Relaxed structures: Cs4RhO4

In Cs4RhO4, one O atom in 16 was replaced by N or P. All runs used one cell of 36 atoms, in which the atoms and the lattice relaxed.

Cs4RhO4 (C2/m), spin-polarized, relaxed in r2SCAN+rVV10:
{"group": "C2/m", "cell": {"a": 10.229, "b": 6.677, "c": 6.525, "beta": 107.32}, "sites": [["Cs", "4i", 0.1153, 0.5, 0.8358], ["Cs", "4i", 0.1886, 0, 0.5936], ["O", "8j", 0.1063, 0.2025, 0.1828], ["Rh", "2a", 0, 0, 0]]}

N substituting for O in Cs4RhO4 (C2/m), 1 in 16, spin-polarized, relaxed in HSE06:
36
Lattice="-2.5803 6.7556 6.6147 -2.3762 -6.7233 6.6517 10.6901 -0.158 -0.486" pbc="T T T"
Cs 3.517 0.38 0.847
O 0.647 -1.253 1.185
Cs 7.445 -0.123 2.507
Cs 6.144 3.361 3.315
Cs 5.936 -3.554 3.568
Cs 0.465 0.024 3.766
O 7.603 1.196 4.903
O 7.555 -1.492 4.973
O 7.468 -5.472 5.095
O 4.025 3.748 5.097
O 2.254 -4.804 5.194
O 2.089 -2.101 5.306
Cs 4.384 0.001 5.328
O 1.878 1.892 5.355
Cs -0.887 -3.288 5.74
Cs -0.968 3.377 5.79
Rh 8.185 -0.125 6.142
Rh 2.977 -3.437 6.321
Rh 2.827 3.183 6.493
Rh -2.382 -6.643 6.666
Cs 6.432 3.27 6.936
Cs 6.698 -3.462 7.21
O 3.745 -4.796 7.415
O 3.794 -2.092 7.363
Cs 1.359 -0.094 7.422
N 2.035 4.373 7.354
O 3.702 1.836 7.573
O -1.692 -5.294 7.832
O -1.737 -1.265 7.782
O -2.068 1.4 7.87
Cs 5.219 -0.007 9.027
Cs -0.435 3.483 9.35
Cs -0.184 -3.353 9.593
Cs -1.843 0.067 10.258
O 5.269 -1.369 11.535
Cs 2.055 -0.05 11.992

N substituting for O in Cs4RhO4 (C2/m), 1 in 16, spin-polarized, relaxed in PBEsol:
36
Lattice="-2.4144 6.6865 6.4647 -2.2494 -6.6361 6.4724 10.4156 -0.1302 -0.3407" pbc="T T T"
Cs 3.429 0.374 0.949
O 0.627 -1.27 1.198
Cs 7.368 -0.099 2.489
Cs 6.062 3.321 3.336
Cs 5.799 -3.451 3.578
Cs 0.508 0.047 3.753
O 7.491 1.243 4.883
O 7.349 -5.355 5.027
O 7.406 -1.455 4.957
O 3.959 3.845 5.002
O 2.177 -4.742 5.142
O 2.075 -2.021 5.217
Cs 4.381 -0.02 5.246
O 1.973 1.861 5.25
Cs -0.773 -3.257 5.557
Cs -0.811 3.347 5.66
Rh 8.154 -6.693 6.144
Rh 8.065 -0.091 6.129
Rh 2.958 -3.371 6.237
Rh 2.857 3.187 6.409
Cs 6.375 3.277 6.89
Cs 6.6 -3.384 7.145
O 3.764 -4.739 7.307
O 3.793 -2.015 7.276
Cs 1.374 -0.082 7.324
N 2.027 4.351 7.313
O 3.676 1.811 7.471
O -1.595 -1.274 7.636
O -1.575 -5.208 7.659
O -1.888 1.41 7.719
Cs 5.227 0.013 8.866
Cs -0.318 3.439 9.162
Cs -0.054 -3.274 9.291
Cs -1.696 0.052 10.106
O 5.247 -1.345 11.357
Cs 2.186 0.019 11.72

N substituting for O in Cs4RhO4 (C2/m), 1 in 16, spin-polarized, relaxed in r2SCAN:
36
Lattice="-2.4489 6.7739 6.5249 -2.2458 -6.7154 6.5384 10.5381 -0.16 -0.3247" pbc="T T T"
Cs 3.468 0.376 1.006
O 0.631 -1.27 1.203
Cs 7.444 -0.128 2.509
Cs 6.165 3.349 3.379
Cs 5.877 -3.511 3.641
Cs 0.499 0.032 3.81
O 7.541 -1.49 5.021
O 7.603 1.215 4.956
O 7.448 -5.464 5.122
O 4.038 3.806 5.058
O 2.23 -4.797 5.207
O 2.126 -2.069 5.28
Cs 4.433 0.015 5.286
O 1.97 1.89 5.33
Cs -0.753 -3.309 5.598
Cs -0.814 3.386 5.693
Rh 8.282 -6.8 6.227
Rh 8.17 -0.12 6.212
Rh 3.017 -3.42 6.302
Rh 2.891 3.215 6.478
Cs 6.443 3.302 6.989
Cs 6.707 -3.446 7.252
O 3.857 -2.061 7.335
N 2.086 4.422 7.345
O 3.834 -4.791 7.368
Cs 1.405 -0.087 7.43
O 3.71 1.843 7.568
O -1.583 -5.28 7.739
O -1.589 -1.27 7.697
O -1.963 1.41 7.814
Cs 5.307 0.018 8.949
Cs -0.322 3.472 9.24
Cs -0.033 -3.314 9.406
Cs -1.71 0.037 10.241
O 5.4 -1.361 11.47
Cs 2.208 -0.021 11.827

N substituting for O in Cs4RhO4 (C2/m), 1 in 16, spin-polarized, relaxed in r2SCAN+rVV10:
36
Lattice="-2.4094 6.6977 6.346 -2.085 -6.6729 6.441 10.3892 -0.2538 -0.2082" pbc="T T T"
Cs 3.389 0.339 1.14
Cs 7.397 -0.188 2.46
Cs 6.176 3.296 3.373
Cs 5.838 -3.521 3.7
Cs 0.486 -0.056 3.805
O 7.609 -1.601 4.933
O 7.476 1.096 4.97
O 4.042 3.722 4.966
O 7.382 -5.573 5.175
O 2.238 -4.83 5.199
O 2.166 -2.104 5.219
Cs 4.425 -0.011 5.17
O 1.989 1.811 5.248
Cs -0.641 -3.364 5.462
Cs -0.733 3.269 5.54
Rh 8.106 -0.243 6.192
Rh 3.056 -3.443 6.253
Rh -2.065 -6.62 6.44
Rh 2.89 3.155 6.381
Cs 6.385 3.197 6.949
Cs 6.733 -3.504 7.245
N 2.094 4.383 7.227
O 3.894 -4.806 7.309
O 3.913 -2.076 7.25
Cs 1.458 -0.152 7.372
O -1.426 -1.285 7.518
O 3.684 1.79 7.481
O -1.742 5.399 7.527
O -1.525 -5.267 7.697
O -2.048 1.339 7.755
Cs 5.359 0 8.775
Cs -0.279 3.315 9.044
Cs 0.106 -3.312 9.238
Cs -1.675 -0.121 10.15
O 5.816 -1.444 11.166
Cs 2.21 -0.073 11.579

P substituting for O in Cs4RhO4 (C2/m), 1 in 16, spin-polarized, relaxed in HSE06:
36
Lattice="-2.3089 6.7488 7.0627 -2.5804 -6.5567 6.7695 10.7212 0.2106 -0.4254" pbc="T T T"
Rh -0.023 0.021 0.072
Cs 3.623 0.076 0.587
Cs 7.34 0.33 2.93
Cs 6.038 3.834 3.716
Cs 0.604 0.097 3.768
Cs 5.626 -2.965 4.302
O 1.828 2.119 5.184
O 7.317 -4.94 5.373
O 2.381 -1.777 5.387
O 7.381 -1.033 5.448
O 7.607 1.636 5.366
O 2.073 -4.45 5.533
O 7.668 5.692 5.527
Cs -1.079 -3.254 5.706
Cs 4.461 0.39 5.917
Rh 2.759 3.62 5.868
Cs -0.827 3.376 6.09
Rh 2.808 -3.107 6.68
Rh -2.45 0.07 6.937
Cs 1.23 0.192 7.512
Cs 6.813 3.615 7.458
Cs 6.81 -2.963 7.714
O 3.66 -1.785 7.748
O -1.739 -5.219 7.895
O -1.623 -1.308 7.947
P 3.073 3.675 7.936
O 3.086 -4.423 8.037
O -1.711 1.364 8.104
O -1.675 5.415 8.267
O 4.17 2.797 8.668
Cs 0.098 -3.379 9.195
Cs 5.344 0.511 9.867
Cs -0.223 3.484 9.972
Cs -1.39 -0.105 10.588
O 0.886 -1.635 11.445
Cs 2.173 0.414 12.858

P substituting for O in Cs4RhO4 (C2/m), 1 in 16, spin-polarized, relaxed in PBEsol:
36
Lattice="-2.2012 6.6244 6.8588 -2.4695 -6.4811 6.6145 10.5323 0.2076 -0.3127" pbc="T T T"
Rh -0.014 0.018 0.058
Cs 3.554 0.045 0.635
Cs 7.304 0.317 2.933
Cs 0.609 0.029 3.688
Cs 5.955 3.729 3.72
Cs 5.564 -2.919 4.281
O 1.839 2.037 5.071
O 7.237 -4.865 5.315
O 2.403 -1.734 5.281
O 7.446 1.632 5.35
O 2.059 -4.417 5.435
O 7.304 -1.066 5.381
Cs -0.99 -3.226 5.538
O 7.522 5.543 5.467
Rh 2.742 3.554 5.694
Cs 4.503 0.381 5.844
Cs -0.804 3.308 5.884
Rh 2.84 -3.077 6.572
Rh -2.34 0.063 6.776
Cs 1.269 0.166 7.37
Cs 6.786 3.548 7.438
Cs 6.753 -2.935 7.626
O 3.718 -1.757 7.648
O -1.604 -5.136 7.727
O -1.493 -1.318 7.784
P 3.062 3.555 7.771
O 3.153 -4.415 7.919
O -1.563 1.384 7.936
O -1.481 5.274 8.019
O 4.136 2.607 8.454
Cs 0.194 -3.324 8.934
Cs 5.352 0.382 9.646
Cs -0.076 3.38 9.682
Cs -1.334 -0.058 10.37
O 0.947 -1.562 11.208
Cs 2.293 0.41 12.628

P substituting for O in Cs4RhO4 (C2/m), 1 in 16, spin-polarized, relaxed in r2SCAN:
36
Lattice="-2.1864 6.7128 6.9074 -2.4514 -6.5756 6.6695 10.619 0.2052 -0.2594" pbc="T T T"
Rh -0.012 0.018 0.055
Cs 3.593 0.034 0.734
Cs 7.39 0.292 2.946
Cs 0.628 0.057 3.777
Cs 6.035 3.771 3.785
Cs 5.647 -2.967 4.358
O 1.903 2.095 5.1
O 7.356 -4.963 5.406
O 2.423 -1.78 5.37
O 7.577 1.62 5.427
O 2.091 -4.471 5.535
O 7.426 -1.068 5.482
O 7.661 5.63 5.54
Cs -0.928 -3.285 5.585
Rh 2.808 3.616 5.795
Cs 4.545 0.432 5.864
Cs -0.746 3.345 5.923
Rh 2.906 -3.125 6.652
Rh -2.331 0.055 6.831
Cs 1.339 0.168 7.512
Cs 6.845 3.602 7.533
O 3.804 -1.795 7.706
O -1.606 -5.231 7.794
Cs 6.818 -3.003 7.763
O -1.495 -1.322 7.856
P 3.14 3.596 7.864
O 3.284 -4.469 7.982
O -1.596 1.37 8.009
O -1.496 5.366 8.091
O 4.183 2.616 8.558
Cs 0.227 -3.369 9.048
Cs 5.458 0.377 9.712
Cs -0.064 3.421 9.777
Cs -1.295 -0.097 10.532
O 1.021 -1.621 11.272
Cs 2.37 0.397 12.68

P substituting for O in Cs4RhO4 (C2/m), 1 in 16, spin-polarized, relaxed in r2SCAN+rVV10:
36
Lattice="-2.0536 6.6687 6.7093 -2.3055 -6.5202 6.4669 10.4788 0.1918 -0.0804" pbc="T T T"
Rh -0.004 0.011 0.046
Cs 3.57 0.008 0.896
Cs 7.424 0.268 2.915
Cs 0.645 0.042 3.774
Cs 6.003 3.708 3.824
Cs 5.687 -2.924 4.349
O 1.973 2.068 5.014
O 2.476 -1.749 5.28
O 7.396 -4.933 5.356
Cs -0.796 -3.264 5.382
O 7.465 -1.068 5.45
O 7.579 1.615 5.407
O 2.119 -4.434 5.476
O 7.642 5.563 5.531
Cs 4.586 0.463 5.717
Cs -0.654 3.327 5.709
Rh 2.844 3.62 5.679
Rh 2.999 -3.092 6.543
Rh -2.193 0.07 6.641
Cs 1.458 0.184 7.469
Cs 6.865 3.585 7.55
O -1.467 -5.185 7.592
O 3.931 -1.763 7.568
Cs 6.827 -3.01 7.728
O -1.389 -1.299 7.692
P 3.214 3.549 7.735
O 3.456 -4.441 7.84
O -1.482 1.389 7.829
O -1.353 5.318 7.889
O 4.206 2.491 8.38
Cs 0.347 -3.309 8.791
Cs 5.57 0.306 9.467
Cs 0.104 3.387 9.52
Cs -1.207 -0.049 10.361
O 1.148 -1.537 10.956
Cs 2.56 0.423 12.328
